Relaxed surfaces of ScHfN2 (R-3m)

Miller indices refer to the conventional cell with roughly a = 3.2 Å, c = 15.6 Å. A slab's termination, or an adsorbate's site, needn't be the most stable one. Unless it was free, the lattice is the bulk crystal's, which may come from another functional.

A (10-14) slab (4 Hf, 8 N and 4 Sc atoms), relaxed in RPBE:
16
Lattice="3.2217 0 0 0 6.448 0 0 0 21.8656" pbc="T T F"
N 0 3.28 7.495
N 0 6.417 7.513
Sc 1.611 1.628 7.596
Hf 1.611 4.835 7.635
N 1.611 1.618 9.748
N 1.611 4.851 9.728
Hf 0 0.035 9.838
Sc 0 3.202 9.834
Hf 1.611 1.583 12.028
Sc 1.611 4.865 12.032
N 0 0.001 12.117
N 0 3.216 12.138
Hf 0 3.231 14.23
Sc 0 6.439 14.269
N 1.611 1.65 14.352
N 1.611 4.787 14.371

A (10-14) slab with H added as an adsorbate (1 H, 8 Hf, 16 N and 8 Sc atoms), relaxed in RPBE with the first 16 atoms held:
33
Lattice="6.4434 0 0 0 6.448 0 0 0 21.8656" pbc="T T F"
N 0 3.28 6.245
N 3.222 3.28 6.245
Sc 1.611 1.628 6.346
Sc 4.833 1.628 6.346
N 0 6.417 6.263
N 3.222 6.417 6.263
Hf 1.611 4.835 6.385
Hf 4.833 4.835 6.385
N 1.611 1.618 8.498
N 4.833 1.618 8.498
N 1.611 4.851 8.478
N 4.833 4.851 8.478
Hf 0 0.035 8.588
Hf 3.222 0.035 8.588
Sc 0 3.202 8.584
Sc 3.222 3.202 8.584
Hf 1.587 1.615 10.802
Hf 4.856 1.615 10.802
N 0 3.209 10.845
Sc 1.584 4.838 10.808
Sc 4.86 4.838 10.808
N 0 0.009 10.876
N 3.222 0.011 10.851
N 3.222 3.218 10.896
Sc 0 0.002 13.046
Hf 3.222 3.232 13.001
Sc 3.222 6.437 13.008
N 1.623 1.643 13.065
N 4.821 1.643 13.065
N 1.621 4.796 13.091
N 4.823 4.796 13.091
Hf 0 3.244 13.264
H 0 3.169 15.173

A (10-14) slab with H added as an adsorbate (1 H, 8 Hf, 16 N and 8 Sc atoms), relaxed in RPBE with the first 16 atoms held:
33
Lattice="6.4434 0 0 0 6.448 0 0 0 21.8656" pbc="T T F"
N 0 3.28 6.245
N 3.222 3.28 6.245
Sc 1.611 1.628 6.346
Sc 4.833 1.628 6.346
N 0 6.417 6.263
N 3.222 6.417 6.263
Hf 1.611 4.835 6.385
Hf 4.833 4.835 6.385
N 1.611 1.618 8.498
N 4.833 1.618 8.498
N 1.611 4.851 8.478
N 4.833 4.851 8.478
Hf 0 0.035 8.588
Hf 3.222 0.035 8.588
Sc 0 3.202 8.584
Sc 3.222 3.202 8.584
N 0.006 0.006 10.845
N 3.216 0.006 10.845
Hf 1.611 1.619 10.807
Hf 4.833 1.608 10.806
Sc 1.611 4.83 10.812
Sc 4.833 4.844 10.808
N 3.223 3.211 10.937
N 6.442 3.211 10.937
N 4.833 1.543 12.967
N 4.833 4.881 12.971
Sc 3.232 6.437 12.998
Sc 6.433 6.437 12.998
N 1.611 1.667 13.122
Hf 3.269 3.235 13.142
Hf 6.396 3.235 13.142
N 1.611 4.765 13.156
H 4.833 3.203 14.718

A (10-14) slab with S added as an adsorbate (8 Hf, 16 N, 1 S and 8 Sc atoms), relaxed in RPBE with the first 16 atoms held:
33
Lattice="6.4434 0 0 0 6.448 0 0 0 21.8656" pbc="T T F"
N 0 3.28 6.245
N 3.222 3.28 6.245
Sc 1.611 1.628 6.346
Sc 4.833 1.628 6.346
N 0 6.417 6.263
N 3.222 6.417 6.263
Hf 1.611 4.835 6.385
Hf 4.833 4.835 6.385
N 1.611 1.618 8.498
N 4.833 1.618 8.498
N 1.611 4.851 8.478
N 4.833 4.851 8.478
Hf 0 0.035 8.588
Hf 3.222 0.035 8.588
Sc 0 3.202 8.584
Sc 3.222 3.202 8.584
N 0.014 0.016 10.841
N 3.207 0.016 10.841
Hf 1.611 1.636 10.842
Hf 4.832 1.638 10.828
Sc 1.611 4.813 10.844
Sc 4.832 4.823 10.821
N 0.001 3.207 10.915
N 3.22 3.207 10.915
N 4.833 1.516 12.933
N 4.833 4.908 12.926
Sc 3.251 6.432 13.026
Sc 6.415 6.432 13.026
N 1.611 1.681 13.113
N 1.61 4.759 13.16
Hf 3.266 3.237 13.289
Hf 6.398 3.237 13.287
S 4.829 3.208 15.314

A (10-14) slab with S added as an adsorbate (8 Hf, 16 N, 1 S and 8 Sc atoms), relaxed in RPBE with the first 16 atoms held:
33
Lattice="6.4434 0 0 0 6.448 0 0 0 21.8656" pbc="T T F"
N 0 3.28 6.245
N 3.222 3.28 6.245
Sc 1.611 1.628 6.346
Sc 4.833 1.628 6.346
N 0 6.417 6.263
N 3.222 6.417 6.263
Hf 1.611 4.835 6.385
Hf 4.833 4.835 6.385
N 1.611 1.618 8.498
N 4.833 1.618 8.498
N 1.611 4.851 8.478
N 4.833 4.851 8.478
Hf 0 0.035 8.588
Hf 3.222 0.035 8.588
Sc 0 3.202 8.584
Sc 3.222 3.202 8.584
N 0 0.009 10.844
Hf 1.643 1.611 10.826
Hf 4.801 1.611 10.826
Sc 1.652 4.855 10.844
Sc 4.791 4.855 10.844
N 3.222 0.027 10.888
N 0 3.234 10.885
N 3.222 3.211 10.891
Sc 0 0.003 13.032
N 1.501 1.64 12.955
N 4.942 1.64 12.955
Hf 0 3.231 13.008
N 1.617 4.796 13.15
N 4.827 4.796 13.15
Hf 3.222 3.232 13.339
Sc 3.222 0.11 13.352
S 3.221 1.87 15.363
